Relaxed crystal structures

Ge2TeSe (Pm), relaxed in HSEsol:
{"group": "Pm", "cell": {"a": 4.294, "b": 3.999, "c": 5.93, "beta": 93.28}, "sites": [["Ge", "1a", 0, 0, 0], ["Ge", "1b", 0.4803, 0.5, 0.4374], ["Te", "1a", 0.9222, 0, 0.4723], ["Se", "1b", 0.3903, 0.5, 0.0067]]}

Cd2SeS (P3m1), relaxed in HSEsol:
{"group": "P3m1", "cell": {"a": 4.206, "c": 6.854}, "sites": [["Cd", "1a", 0, 0, 0], ["Cd", "1b", "1/3", "2/3", 0.4787], ["Se", "1a", 0, 0, 0.6158], ["S", "1b", "1/3", "2/3", 0.111]]}

In2SnSe (I-42d), relaxed in HSEsol:
{"group": "I-42d", "cell": {"a": 6.3, "c": 12.852}, "sites": [["In", "8d", 0.2524, 0.25, 0.125], ["Sn", "4a", 0, 0, 0], ["Se", "4b", 0, 0, 0.5]]}

In2TeSe (P-6m2), relaxed in HSEsol:
{"group": "P-6m2", "cell": {"a": 4.14, "c": 17.36}, "sites": [["In", "2g", 0, 0, 0.0793], ["In", "2h", "1/3", "2/3", 0.4201], ["Te", "2i", "2/3", "1/3", 0.1621], ["Se", "2g", 0, 0, 0.3527]]}

In2TeSe (R3m), relaxed in HSEsol:
{"group": "R3m", "cell": {"a": 4.143, "c": 26.068}, "sites": [["In", "3a", 0, 0, 0], ["In", "3a", 0, 0, 0.106], ["Te", "3a", 0, 0, 0.8276], ["Se", "3a", 0, 0, 0.6217]]}
